Relaxed point defects in SbITe10Mg12 (P-42m)

Each is one defect in a periodic cell, named by the atoms that it adds and removes. Nearby atoms may have rearranged, and its site needn't be the most stable one. Unless it was free, the lattice is the bulk crystal's, which may come from another functional.

One I vacancy (I3Mg48Sb4Te40, charge -1), relaxed in r2SCAN+rVV10:
95
Lattice="12.8846 0 0 0 12.8846 0 0 0 19.5004" pbc="T T T"
Sb 0.137 0.139 0.047
Sb 6.311 6.312 0.044
I 9.663 9.67 0.015
Mg 1.882 1.884 1.329
Mg 4.576 4.577 1.344
Mg 7.867 1.499 1.696
Mg 11.464 4.945 1.698
Mg 1.498 7.869 1.693
Mg 7.851 7.851 1.673
Mg 4.944 11.463 1.695
Mg 11.482 11.484 1.674
Te 3.181 0.099 3.223
Te 0.1 3.181 3.224
Te 6.349 3.261 3.227
Te 3.26 6.35 3.226
Te 9.66 0.014 3.269
Te 9.67 6.431 3.267
Te 0.014 9.661 3.266
Te 6.43 9.671 3.266
Mg 11.326 1.626 4.835
Mg 8.005 4.821 4.837
Mg 4.82 8.005 4.836
Mg 1.625 11.328 4.834
Mg 4.828 1.614 4.87
Mg 1.614 4.829 4.87
Mg 11.273 8.059 4.88
Mg 8.056 11.272 4.881
Te 0.002 0.003 6.506
Te 6.442 0.001 6.505
Te 3.221 3.222 6.531
Te 9.664 3.222 6.454
Te 0 6.443 6.504
Te 6.441 6.443 6.508
Te 3.221 9.665 6.453
Te 9.664 9.664 6.518
Mg 1.609 1.61 8.134
Mg 8.065 1.619 8.103
Mg 4.834 4.834 8.134
Mg 11.263 4.825 8.103
Mg 8.046 8.048 8.131
Mg 1.619 8.066 8.102
Mg 4.823 11.264 8.104
Mg 11.282 11.282 8.129
Te 9.665 0.012 9.75
Te 3.222 6.461 9.75
Te 0.012 9.666 9.75
Te 6.461 3.223 9.75
Te 12.866 3.221 9.751
Te 9.663 6.432 9.75
Te 6.43 9.665 9.751
Te 3.22 12.867 9.752
Mg 4.832 1.611 11.365
Mg 11.262 1.62 11.398
Mg 1.61 4.833 11.365
Mg 8.065 4.824 11.398
Mg 11.282 8.047 11.368
Mg 4.823 8.066 11.398
Mg 1.619 11.262 11.399
Mg 8.045 11.284 11.368
Te -0.001 0.001 12.996
Te 6.44 0.004 12.991
Te 3.221 3.222 12.97
Te 9.663 3.222 13.048
Te 0.002 6.441 12.99
Te 6.443 6.444 12.996
Te 3.221 9.664 13.049
Te 9.663 9.665 12.978
Mg 1.613 1.615 14.629
Mg 4.828 4.83 14.629
Mg 8.056 8.059 14.617
Mg 11.268 11.272 14.617
Mg 8 1.623 14.665
Mg 11.326 4.822 14.664
Mg 1.621 8.002 14.665
Mg 4.819 11.328 14.665
Te 9.667 0.012 16.234
Te 9.661 6.438 16.232
Te 0.007 9.67 16.232
Te 6.436 9.665 16.232
Te 3.258 0.097 16.274
Te 6.349 3.187 16.275
Te 0.094 3.262 16.274
Te 3.184 6.35 16.274
Mg 11.458 1.5 17.804
Mg 7.873 4.945 17.803
Mg 4.946 7.873 17.801
Mg 11.478 7.851 17.831
Mg 1.496 11.461 17.802
Mg 7.847 11.485 17.831
Mg 4.571 1.875 18.161
Mg 1.872 4.574 18.161
Sb 6.306 0.139 19.453
I 9.664 3.222 19.496
Sb 0.134 6.309 19.452
I 3.222 9.665 19.488

One I vacancy (I3Mg48Sb4Te40, charge -2, atomic moments summing to 0.2 μB), relaxed in r2SCAN+rVV10:
95
Lattice="12.8846 0 0 0 12.8846 0 0 0 19.5004" pbc="T T T"
I 9.667 9.665 0.015
Sb 0.257 0.26 0.109
Sb 6.187 6.19 0.11
Mg 2.057 2.067 1.441
Mg 4.381 4.391 1.443
Mg 7.79 7.793 1.633
Mg 11.538 11.542 1.633
Mg 7.817 1.508 1.665
Mg 11.51 4.94 1.668
Mg 1.505 7.821 1.664
Mg 4.936 11.511 1.663
Te 9.646 0.012 3.221
Te 9.68 6.437 3.22
Te 0.01 9.65 3.218
Te 6.432 9.683 3.219
Te 3.184 0.053 3.28
Te 0.049 3.186 3.286
Te 6.393 3.261 3.283
Te 3.258 6.399 3.284
Mg 11.281 1.617 4.84
Mg 8.046 4.83 4.838
Mg 4.829 8.049 4.839
Mg 11.269 8.062 4.841
Mg 1.617 11.284 4.837
Mg 8.057 11.271 4.842
Mg 4.84 1.605 4.864
Mg 1.602 4.845 4.866
Te 3.22 3.224 6.519
Te 9.662 3.224 6.492
Te 6.455 6.457 6.499
Te 12.866 6.463 6.511
Te 3.222 9.667 6.491
Te 9.663 9.667 6.493
Te 6.458 12.87 6.509
Te 12.872 12.873 6.499
Mg 1.607 1.609 8.11
Mg 8.054 1.615 8.113
Mg 4.835 4.837 8.11
Mg 11.272 4.83 8.113
Mg 1.615 8.057 8.112
Mg 8.054 8.055 8.12
Mg 4.828 11.275 8.114
Mg 11.274 11.275 8.121
Te 9.663 0.004 9.749
Te 9.664 6.442 9.75
Te 0.003 9.664 9.749
Te 6.44 9.666 9.75
Te 6.446 3.224 9.751
Te 12.881 3.221 9.75
Te 3.222 6.447 9.75
Te 3.219 12.883 9.751
Mg 4.834 1.61 11.389
Mg 11.269 1.616 11.387
Mg 1.609 4.835 11.388
Mg 8.058 4.83 11.389
Mg 4.829 8.059 11.387
Mg 11.276 8.053 11.379
Mg 1.614 11.271 11.389
Mg 8.054 11.275 11.378
Te 3.222 3.223 12.982
Te 9.665 3.223 13.016
Te 6.464 6.465 12.988
Te 12.874 6.455 12.999
Te 3.221 9.664 13.014
Te 9.665 9.665 13.004
Te 6.455 12.874 12.999
Te 12.864 12.866 12.988
Mg 1.597 1.602 14.631
Mg 4.844 4.846 14.631
Mg 8.043 1.615 14.662
Mg 11.286 4.829 14.664
Mg 1.615 8.042 14.663
Mg 8.063 8.061 14.658
Mg 4.83 11.284 14.662
Mg 11.267 11.267 14.657
Te 3.253 0.047 16.212
Te 6.399 3.193 16.215
Te 0.047 3.255 16.219
Te 3.19 6.396 16.218
Te 9.677 0.006 16.281
Te 9.652 6.439 16.283
Te 0.005 9.677 16.28
Te 6.442 9.652 16.281
Mg 11.503 1.504 17.833
Mg 7.825 4.942 17.834
Mg 4.941 7.825 17.831
Mg 1.502 11.507 17.83
Mg 11.547 7.784 17.872
Mg 7.786 11.545 17.871
Mg 4.384 2.06 18.05
Mg 2.066 4.378 18.061
Sb 6.183 0.262 19.388
Sb 0.263 6.181 19.391
I 9.663 3.224 19.497
I 3.221 9.666 19.488

One Te vacancy (I4Mg48Sb4Te39, charge +2), relaxed in r2SCAN+rVV10:
95
Lattice="12.8846 0 0 0 12.8846 0 0 0 19.5004" pbc="T T T"
Sb 12.839 0.078 0.018
Sb 0.048 6.366 0.016
I 3.179 9.648 0.005
I 9.706 9.681 0.006
Mg 2.122 1.086 1.163
Mg 10.77 5.353 1.166
Mg 7.836 1.457 1.684
Mg 5.049 4.987 1.684
Mg 1.46 7.945 1.699
Mg 7.939 7.999 1.714
Mg 4.948 11.326 1.714
Mg 11.426 11.384 1.699
Te 6.442 3.221 3.301
Te 3.259 6.466 3.253
Te 0.001 9.664 3.301
Te 6.443 9.662 3.325
Te 9.627 12.864 3.254
Te 9.624 6.462 3.365
Te 3.264 12.863 3.365
Mg 4.895 1.612 4.938
Mg 7.99 4.832 4.938
Mg 4.852 8.073 4.935
Mg 11.28 8.088 4.924
Mg 1.605 11.24 4.924
Mg 8.033 11.255 4.933
Mg 10.851 1.197 5.342
Mg 2.034 5.248 5.342
Te 3.212 9.652 6.534
Te 9.672 9.676 6.533
Te 6.471 0.005 6.551
Te 3.252 3.17 6.572
Te 9.632 3.274 6.573
Te 6.414 6.439 6.551
Te 12.843 6.47 6.574
Te 0.042 12.859 6.574
Mg 8.051 8.058 8.147
Mg 4.834 11.27 8.147
Mg 1.602 1.618 8.226
Mg 8.023 1.629 8.214
Mg 4.861 4.815 8.213
Mg 11.283 4.826 8.226
Mg 1.601 8.093 8.202
Mg 11.284 11.235 8.202
Te 9.668 0 9.745
Te 3.216 6.443 9.744
Te 6.442 9.664 9.734
Te 0 3.221 9.792
Te 6.442 3.221 9.813
Te 9.655 6.456 9.758
Te 0 9.664 9.801
Te 3.23 12.872 9.757
Mg 4.828 1.589 11.391
Mg 11.271 1.592 11.381
Mg 1.614 4.851 11.381
Mg 8.056 4.855 11.391
Mg 4.841 8.059 11.353
Mg 11.261 8.05 11.389
Mg 1.623 11.278 11.389
Mg 8.043 11.269 11.353
Te 3.217 3.223 12.96
Te 9.667 3.221 12.96
Te 0.011 6.462 12.976
Te 6.445 6.468 12.975
Te 3.237 9.66 12.967
Te 9.647 9.668 12.967
Te 6.44 12.861 12.975
Te 12.873 12.866 12.977
Mg 1.624 1.592 14.539
Mg 8.075 1.587 14.54
Mg 4.809 4.856 14.54
Mg 11.259 4.852 14.54
Mg 1.631 8.067 14.575
Mg 8.054 8.069 14.587
Mg 4.829 11.26 14.587
Mg 11.252 11.261 14.575
Te 0 3.222 16.117
Te 6.442 3.221 16.098
Te 3.236 6.459 16.204
Te 9.687 6.457 16.195
Te 0 9.664 16.186
Te 6.442 9.665 16.206
Te 3.197 12.873 16.194
Te 9.649 12.869 16.205
Mg 5.015 1.469 17.674
Mg 11.431 1.495 17.686
Mg 1.455 4.949 17.685
Mg 7.868 4.976 17.674
Mg 4.979 7.932 17.805
Mg 11.466 7.905 17.78
Mg 1.417 11.425 17.779
Mg 7.904 11.398 17.806
I 9.555 3.14 19.392
I 3.329 3.306 19.393
Sb 6.531 6.472 19.493
Sb 6.352 12.858 19.494

One Te vacancy (I4Mg48Sb4Te39, charge -2), relaxed in r2SCAN+rVV10:
95
Lattice="12.8846 0 0 0 12.8846 0 0 0 19.5004" pbc="T T T"
I 3.133 9.627 0.02
I 9.751 9.703 0.02
Sb 0.142 0.382 0.302
Sb 12.743 6.064 0.302
Mg 7.914 1.46 1.679
Mg 4.968 4.987 1.681
Mg 1.409 7.785 1.749
Mg 7.958 7.957 1.714
Mg 4.924 11.376 1.715
Mg 11.477 11.548 1.752
Mg 1.433 2.085 2.28
Mg 11.456 4.366 2.286
Te 9.623 0 3.318
Te 6.442 3.223 3.292
Te 3.262 6.451 3.319
Te 9.651 6.459 3.285
Te 0.001 9.665 3.289
Te 6.442 9.667 3.313
Te 3.232 12.873 3.287
Mg 11.219 2.2 4.305
Mg 1.666 4.247 4.304
Mg 4.825 1.582 4.897
Mg 8.063 4.86 4.896
Mg 11.308 7.978 4.89
Mg 4.808 8.08 4.92
Mg 8.08 11.251 4.92
Mg 1.577 11.352 4.892
Te 12.78 0.247 6.265
Te 0.102 6.196 6.264
Te 3.26 3.226 6.508
Te 9.625 3.214 6.511
Te 6.435 6.472 6.541
Te 9.723 9.645 6.52
Te 3.162 9.682 6.521
Te 6.451 12.855 6.542
Mg 1.582 1.616 8.012
Mg 11.302 4.825 8.013
Mg 1.544 7.91 7.955
Mg 11.342 11.415 7.957
Mg 8.059 1.613 8.12
Mg 4.826 4.828 8.116
Mg 8.079 8.064 8.124
Mg 4.806 11.263 8.126
Te 0.001 9.662 9.587
Te 3.179 0.011 9.719
Te -0.001 3.219 9.722
Te 9.707 6.434 9.719
Te 3.191 6.45 9.723
Te 9.694 12.873 9.724
Te 6.441 3.221 9.762
Te 6.442 9.662 9.763
Mg 4.806 1.61 11.343
Mg 11.299 1.595 11.345
Mg 1.584 4.845 11.345
Mg 8.079 4.832 11.34
Mg 11.298 8.1 11.291
Mg 1.588 11.227 11.29
Mg 4.805 8.045 11.352
Mg 8.079 11.278 11.352
Te 6.446 0.005 12.964
Te 3.19 3.221 12.969
Te 9.694 3.222 12.968
Te 6.441 6.436 12.964
Te 0.004 6.506 12.974
Te 3.186 9.658 12.981
Te 9.699 9.669 12.982
Te 12.88 12.819 12.973
Mg 1.585 1.593 14.589
Mg 8.096 1.598 14.592
Mg 4.79 4.844 14.593
Mg 11.299 4.849 14.589
Mg 8.076 8.042 14.587
Mg 4.809 11.284 14.585
Mg 1.566 8.113 14.68
Mg 11.318 11.215 14.681
Te 6.444 3.221 16.142
Te 9.72 0.005 16.238
Te 0 3.221 16.201
Te 3.165 6.439 16.236
Te 9.703 6.459 16.217
Te 6.442 9.664 16.17
Te 3.181 12.867 16.215
Te 0 9.664 16.441
Mg 4.971 1.482 17.783
Mg 7.912 4.962 17.786
Mg 4.924 7.955 17.81
Mg 7.96 11.373 17.811
Mg 11.409 1.536 17.934
Mg 1.474 4.909 17.932
Mg 11.46 7.736 18.038
Mg 1.423 11.594 18.038
I 3.357 3.242 19.406
I 9.527 3.204 19.408
Sb 6.463 6.502 19.479
Sb 6.419 12.828 19.478

One Te vacancy (I4Mg48Sb4Te39, charge +1, atomic moments summing to 0.2 μB), loosely relaxed in r2SCAN+rVV10:
95
Lattice="12.8846 0 0 0 12.8846 0 0 0 19.5004" pbc="T T T"
Sb 6.05 0.015 0.049
Sb 6.826 6.43 0.049
I 3.195 9.541 0.039
I 9.687 9.793 0.041
Sb 0.227 0.223 0.156
Sb 12.664 6.227 0.152
Mg 2.92 0.671 0.664
Mg 9.97 5.776 0.653
Mg 7.775 1.441 1.635
Mg 5.107 5.004 1.636
Mg 1.345 7.854 1.645
Mg 11.54 11.479 1.646
Mg 8.025 8.087 1.872
Mg 4.869 11.23 1.872
Te 3.274 6.474 3.185
Te 9.605 12.852 3.184
Te 6.442 3.222 3.295
Te 12.882 9.666 3.275
Te 3.202 0 3.371
Te 9.691 6.43 3.368
Te 6.447 9.657 3.442
Mg 4.887 1.571 4.898
Mg 7.999 4.874 4.897
Mg 11.295 8.08 4.896
Mg 1.588 11.246 4.898
Mg 4.791 8.029 4.966
Mg 8.092 11.295 4.966
Mg 10.802 1.189 5.299
Mg 2.076 5.246 5.294
Te 12.872 6.463 6.549
Te 3.189 9.667 6.542
Te 9.696 9.661 6.542
Te 0.015 12.868 6.55
Te 6.483 0.02 6.562
Te 3.266 3.153 6.554
Te 9.62 3.292 6.553
Te 6.402 6.422 6.562
Mg 8.06 8.042 8.134
Mg 4.827 11.284 8.135
Mg 1.603 1.609 8.191
Mg 8.04 1.65 8.202
Mg 4.848 4.791 8.203
Mg 11.284 4.835 8.189
Mg 1.596 8.079 8.195
Mg 11.293 11.246 8.194
Te 6.444 9.663 9.72
Te 9.667 0.003 9.752
Te 0.001 3.223 9.774
Te 6.443 3.22 9.83
Te 3.221 6.437 9.753
Te 9.664 6.449 9.776
Te 0.001 9.661 9.816
Te 3.222 12.877 9.777
Mg 4.844 8.064 11.347
Mg 8.042 11.264 11.348
Mg 4.838 1.583 11.413
Mg 11.279 1.596 11.372
Mg 1.605 4.85 11.375
Mg 8.048 4.859 11.411
Mg 11.272 8.045 11.412
Mg 1.612 11.281 11.411
Te 3.203 3.223 12.963
Te 9.681 3.222 12.964
Te 0.037 6.465 13.005
Te 6.432 6.485 12.998
Te 3.248 9.663 12.977
Te 9.637 9.665 12.979
Te 6.453 12.844 13.001
Te 12.845 12.863 13.002
Mg 8.132 1.55 14.548
Mg 4.752 4.896 14.546
Mg 1.595 1.609 14.553
Mg 11.284 4.839 14.557
Mg 1.668 8.072 14.612
Mg 8.046 8.084 14.622
Mg 4.836 11.246 14.622
Mg 11.214 11.261 14.614
Te 6.442 3.224 16.022
Te 12.883 3.223 16.157
Te 9.706 6.464 16.173
Te -0.001 9.667 16.196
Te 3.172 12.867 16.17
Te 3.242 6.477 16.29
Te 6.441 9.666 16.279
Te 9.641 12.856 16.295
Mg 4.929 1.582 17.605
Mg 7.954 4.862 17.611
Mg 11.545 1.409 17.782
Mg 1.342 5.037 17.776
Mg 11.512 7.886 17.816
Mg 1.372 11.446 17.819
Mg 5.091 7.846 17.907
Mg 7.791 11.484 17.91
I 9.516 3.005 19.34
I 3.369 3.438 19.334

One Sb vacancy (I4Mg48Sb3Te40, charge +3), relaxed in r2SCAN+rVV10:
95
Lattice="12.8846 0 0 0 12.8846 0 0 0 19.5004" pbc="T T T"
Sb 6.442 0 0.001
I 9.657 3.228 0.022
I 3.227 9.656 0.022
Mg 7.845 1.497 1.726
Mg 4.999 5.004 1.745
Mg 11.39 5.039 1.723
Mg 1.492 7.848 1.723
Mg 7.882 7.882 1.746
Mg 5.036 11.39 1.726
Mg 2.056 2.057 2.233
Mg 10.825 10.83 2.232
Te 9.634 0.075 3.334
Te 6.411 3.222 3.333
Te 12.807 3.247 3.332
Te 3.212 6.411 3.333
Te 9.669 6.474 3.332
Te 0.073 9.641 3.33
Te 6.47 9.665 3.332
Te 3.248 12.812 3.334
Mg 8.047 4.842 4.948
Mg 4.834 8.044 4.947
Mg 4.864 1.586 5
Mg 11.284 1.597 5.032
Mg 1.579 4.862 4.999
Mg 11.302 8.025 4.997
Mg 1.596 11.29 5.031
Mg 8.017 11.3 4.999
Te 3.207 3.21 6.515
Te 9.652 3.233 6.535
Te 6.44 6.443 6.527
Te 3.229 9.654 6.533
Te 9.674 9.676 6.514
Te 6.441 0 6.591
Te 12.883 0.001 6.582
Te 12.883 6.443 6.589
Mg 4.834 4.834 8.135
Mg 8.05 8.05 8.135
Mg 1.622 1.622 8.175
Mg 8.057 1.631 8.174
Mg 11.254 4.828 8.174
Mg 1.63 8.057 8.173
Mg 4.827 11.252 8.174
Mg 11.261 11.262 8.174
Te 3.227 -0.001 9.75
Te 0 3.227 9.749
Te 6.442 3.242 9.75
Te 3.242 6.443 9.75
Te 6.443 9.643 9.749
Te 0 9.658 9.749
Te 9.657 0.001 9.75
Te 9.643 6.442 9.75
Mg 4.83 1.628 11.325
Mg 11.262 1.623 11.324
Mg 1.631 4.826 11.324
Mg 11.255 8.057 11.325
Mg 1.625 11.259 11.323
Mg 8.057 11.254 11.325
Mg 8.051 4.833 11.363
Mg 4.837 8.048 11.363
Te 0.002 6.442 12.91
Te 0.002 12.883 12.913
Te 6.444 12.883 12.912
Te 3.23 3.227 12.964
Te 9.675 3.209 12.985
Te 6.445 6.441 12.972
Te 3.213 9.674 12.984
Te 9.657 9.657 12.964
Mg 1.593 1.597 14.466
Mg 8.028 1.578 14.501
Mg 4.843 4.832 14.547
Mg 11.298 4.866 14.5
Mg 1.59 8.018 14.5
Mg 8.044 8.052 14.548
Mg 4.86 11.305 14.502
Mg 11.295 11.286 14.467
Te 3.239 0.073 16.167
Te 0.069 3.246 16.164
Te 6.475 3.209 16.164
Te 9.665 6.417 16.164
Te 3.222 6.466 16.164
Te 12.819 9.638 16.166
Te 6.412 9.674 16.165
Te 9.648 12.809 16.168
Mg 10.828 2.058 17.27
Mg 2.057 10.828 17.271
Mg 7.881 5.002 17.745
Mg 5.004 7.883 17.746
Mg 5.035 1.49 17.773
Mg 1.493 5.035 17.77
Mg 11.392 7.85 17.771
Mg 7.85 11.396 17.773
I 3.225 3.225 19.471
Sb 0 6.442 19.496
Sb 6.442 6.442 19.496
I 9.659 9.659 19.472

One Sb vacancy (I4Mg48Sb3Te40, charge -3), relaxed in r2SCAN+rVV10:
95
Lattice="12.8846 0 0 0 12.8846 0 0 0 19.5004" pbc="T T T"
I 9.662 3.218 0.019
I 3.217 9.659 0.025
Mg 0.593 1.263 1.394
Mg 12.231 11.567 1.47
Mg 4.956 4.889 1.628
Mg 7.937 7.989 1.634
Mg 8.003 1.422 1.679
Mg 11.386 4.933 1.675
Mg 1.505 7.929 1.673
Mg 4.88 11.448 1.679
Te 3.055 0.107 3.113
Te 9.818 12.765 3.132
Te 6.457 3.174 3.273
Te 3.264 6.412 3.288
Te 9.624 6.454 3.289
Te 6.425 9.698 3.276
Te 12.877 3.324 3.374
Te 0.024 9.522 3.401
Mg 4.762 1.529 4.769
Mg 11.268 1.575 4.779
Mg 1.617 11.31 4.78
Mg 8.109 11.34 4.781
Mg 8.033 4.81 4.87
Mg 1.623 4.875 4.936
Mg 4.844 8.066 4.87
Mg 11.252 7.984 4.952
Te 12.883 0 6.483
Te 3.251 3.195 6.502
Te 9.657 3.186 6.489
Te 6.442 6.44 6.522
Te 3.225 9.695 6.49
Te 9.634 9.681 6.508
Te 6.437 12.882 6.463
Te 0.002 6.43 6.621
Mg 1.616 1.591 8.093
Mg 8.032 1.597 8.095
Mg 4.833 4.816 8.119
Mg 11.256 4.775 8.141
Mg 1.627 8.1 8.137
Mg 8.047 8.064 8.125
Mg 4.847 11.283 8.099
Mg 11.269 11.293 8.093
Te 3.241 0.004 9.747
Te 6.449 3.213 9.747
Te 3.234 6.449 9.748
Te 9.655 6.436 9.748
Te 0 9.708 9.746
Te 9.645 12.883 9.744
Te 0.006 3.177 9.752
Te 6.436 9.673 9.752
Mg 4.858 1.601 11.394
Mg 11.275 1.583 11.392
Mg 1.621 4.805 11.358
Mg 8.055 4.817 11.382
Mg 4.825 8.072 11.388
Mg 11.264 8.09 11.354
Mg 1.613 11.299 11.395
Mg 8.029 11.289 11.395
Te 0.006 6.458 12.905
Te 0.002 0.001 13.007
Te 6.446 0.005 13.038
Te 3.232 3.202 12.988
Te 9.65 3.195 12.985
Te 6.444 6.445 12.97
Te 3.238 9.698 12.996
Te 9.659 9.691 12.99
Mg 4.844 4.826 14.62
Mg 11.278 4.863 14.564
Mg 1.594 8.057 14.588
Mg 8.039 8.071 14.616
Mg 8.142 1.534 14.716
Mg 1.632 1.589 14.687
Mg 11.264 11.298 14.694
Mg 4.747 11.368 14.721
Te 0.023 3.307 16.127
Te 6.438 3.183 16.198
Te 9.629 6.419 16.19
Te 3.254 6.484 16.191
Te 12.874 9.618 16.17
Te 6.453 9.714 16.2
Te 9.843 0.099 16.371
Te 3.044 12.797 16.376
Mg 4.881 1.451 17.799
Mg 1.52 4.945 17.802
Mg 11.377 7.947 17.8
Mg 8.014 11.439 17.802
Mg 7.943 4.886 17.851
Mg 4.949 8.006 17.852
Mg 12.192 1.337 18.181
Mg 0.681 11.613 18.261
I 3.232 3.226 19.451
Sb 6.446 6.444 19.482
Sb 12.88 6.437 19.483
I 9.66 9.66 19.458
Sb 6.44 12.88 19.48

One Sb vacancy (I4Mg48Sb3Te40, charge -1), relaxed in r2SCAN+rVV10:
95
Lattice="12.8846 0 0 0 12.8846 0 0 0 19.5004" pbc="T T T"
I 3.095 3.092 0.024
Sb 0.001 6.44 0.001
I 9.794 9.791 0.024
Sb 6.446 12.881 0.004
Mg 4.911 4.914 1.647
Mg 7.969 7.976 1.647
Mg 7.955 1.5 1.676
Mg 11.383 4.931 1.675
Mg 1.495 7.959 1.672
Mg 4.922 11.391 1.675
Mg 0.996 1.021 1.769
Mg 11.861 11.881 1.773
Te 3.211 0.018 3.271
Te 0.011 3.229 3.282
Te 6.439 3.231 3.28
Te 3.227 6.447 3.278
Te 9.652 6.445 3.279
Te 6.437 9.659 3.279
Te 12.868 9.668 3.272
Te 9.655 12.874 3.285
Mg 4.828 1.608 4.875
Mg 11.261 1.625 4.866
Mg 1.609 4.84 4.882
Mg 8.043 4.841 4.892
Mg 4.837 8.048 4.892
Mg 11.275 8.054 4.876
Mg 1.618 11.265 4.862
Mg 8.044 11.276 4.883
Te 6.436 0.002 6.519
Te 12.882 0.002 6.492
Te 3.22 3.223 6.506
Te 9.656 3.229 6.516
Te 6.439 6.445 6.53
Te 12.882 6.447 6.518
Te 3.223 9.661 6.513
Te 9.661 9.663 6.506
Mg 1.604 1.605 8.113
Mg 8.055 1.609 8.126
Mg 4.826 4.826 8.131
Mg 11.276 4.829 8.127
Mg 1.608 8.059 8.127
Mg 8.058 8.058 8.131
Mg 4.825 11.277 8.128
Mg 11.279 11.28 8.112
Te 9.672 0 9.748
Te -0.001 3.213 9.749
Te 6.443 3.218 9.749
Te 3.217 6.444 9.748
Te 6.44 9.667 9.748
Te 12.883 9.672 9.749
Te 3.212 0.003 9.75
Te 9.667 6.442 9.75
Mg 4.831 1.61 11.371
Mg 11.282 1.602 11.383
Mg 1.61 4.829 11.368
Mg 8.062 4.824 11.369
Mg 4.828 8.057 11.367
Mg 11.276 8.055 11.371
Mg 1.603 11.282 11.383
Mg 8.057 11.275 11.367
Te 0.001 -0.001 13.009
Te 6.449 0.002 12.978
Te 3.228 3.23 12.981
Te 9.667 3.217 12.993
Te 6.444 6.44 12.969
Te 12.883 6.437 12.979
Te 3.221 9.663 12.986
Te 9.657 9.658 12.981
Mg 1.626 1.623 14.631
Mg 8.06 1.602 14.624
Mg 4.842 4.838 14.609
Mg 11.285 4.822 14.623
Mg 1.606 8.05 14.612
Mg 8.048 8.042 14.607
Mg 4.838 11.277 14.611
Mg 11.259 11.263 14.632
Te 9.669 0.006 16.235
Te 6.447 3.224 16.218
Te 12.88 3.213 16.232
Te 3.226 6.444 16.216
Te 9.661 6.436 16.216
Te 0.004 9.655 16.214
Te 6.443 9.657 16.215
Te 3.235 12.879 16.215
Mg 11.894 0.99 17.739
Mg 1.033 11.856 17.712
Mg 4.937 1.498 17.831
Mg 1.502 4.929 17.828
Mg 7.978 4.907 17.848
Mg 4.909 7.976 17.843
Mg 11.385 7.951 17.827
Mg 7.954 11.381 17.829
I 9.794 3.09 19.479
Sb 6.442 6.443 19.492
I 3.082 9.803 19.467

One Sb vacancy (I4Mg48Sb3Te40, charge +2, atomic moments summing to 0.2 μB), relaxed in r2SCAN+rVV10:
95
Lattice="12.8846 0 0 0 12.8846 0 0 0 19.5004" pbc="T T T"
Sb 6.44 0.001 0.004
Sb -0.001 6.443 0.004
I 9.663 3.221 0.062
I 3.23 9.652 0.052
Mg 7.864 1.497 1.725
Mg 4.98 4.981 1.71
Mg 11.389 5.021 1.724
Mg 1.49 7.863 1.727
Mg 7.905 7.904 1.711
Mg 5.021 11.393 1.727
Mg 2.267 2.266 2.421
Mg 10.617 10.616 2.421
Te 9.648 0.08 3.33
Te 6.396 3.213 3.326
Te 12.804 3.236 3.33
Te 3.211 6.399 3.324
Te 9.672 6.488 3.325
Te 0.081 9.649 3.334
Te 6.485 9.672 3.324
Te 3.235 12.803 3.334
Mg 8.051 4.834 4.918
Mg 4.834 8.05 4.918
Mg 4.853 1.558 4.983
Mg 11.286 1.598 5.015
Mg 1.56 4.851 4.982
Mg 11.326 8.031 4.983
Mg 1.598 11.286 5.02
Mg 8.034 11.323 4.981
Te 3.209 3.206 6.512
Te 9.652 3.233 6.534
Te 6.442 6.442 6.508
Te 3.234 9.65 6.534
Te 9.678 9.675 6.512
Te 12.883 0.001 6.582
Te 0.001 6.441 6.6
Te 6.443 12.883 6.6
Mg 4.836 4.837 8.118
Mg 8.048 8.048 8.119
Mg 1.621 1.622 8.168
Mg 8.057 1.636 8.173
Mg 11.248 4.827 8.173
Mg 1.636 8.056 8.173
Mg 4.828 11.248 8.173
Mg 11.262 11.263 8.169
Te 3.227 0.001 9.749
Te 9.657 0 9.75
Te -0.001 3.226 9.75
Te 6.442 3.253 9.748
Te 3.253 6.442 9.75
Te 9.632 6.442 9.749
Te 6.442 9.632 9.75
Te 12.883 9.657 9.748
Mg 4.825 1.64 11.324
Mg 11.26 1.624 11.331
Mg 1.639 4.824 11.323
Mg 11.244 8.06 11.324
Mg 8.06 11.246 11.323
Mg 1.619 11.265 11.327
Mg 8.048 4.836 11.378
Mg 4.836 8.048 11.379
Te 6.446 0.003 12.888
Te 12.883 0.002 12.919
Te 12.882 6.44 12.888
Te 3.233 3.233 12.969
Te 9.675 3.21 12.989
Te 6.442 6.443 12.992
Te 3.206 9.68 12.984
Te 9.651 9.651 12.969
Mg 1.596 1.599 14.486
Mg 8.033 1.556 14.516
Mg 11.328 4.853 14.515
Mg 1.559 8.025 14.503
Mg 4.86 11.327 14.503
Mg 11.286 11.287 14.486
Mg 4.834 4.835 14.585
Mg 8.049 8.051 14.585
Te 3.244 0.074 16.163
Te 0.082 3.24 16.17
Te 6.481 3.202 16.173
Te 9.682 6.405 16.173
Te 3.204 6.489 16.174
Te 12.812 9.64 16.163
Te 6.396 9.682 16.174
Te 9.646 12.802 16.17
Mg 10.603 2.282 17.059
Mg 2.245 10.64 17.099
Mg 5.02 1.49 17.78
Mg 1.49 5.023 17.779
Mg 7.919 4.966 17.774
Mg 4.985 7.9 17.776
Mg 11.396 7.865 17.779
Mg 7.862 11.396 17.779
I 3.223 3.227 19.438
I 9.658 9.661 19.437
Sb 6.45 6.435 19.489
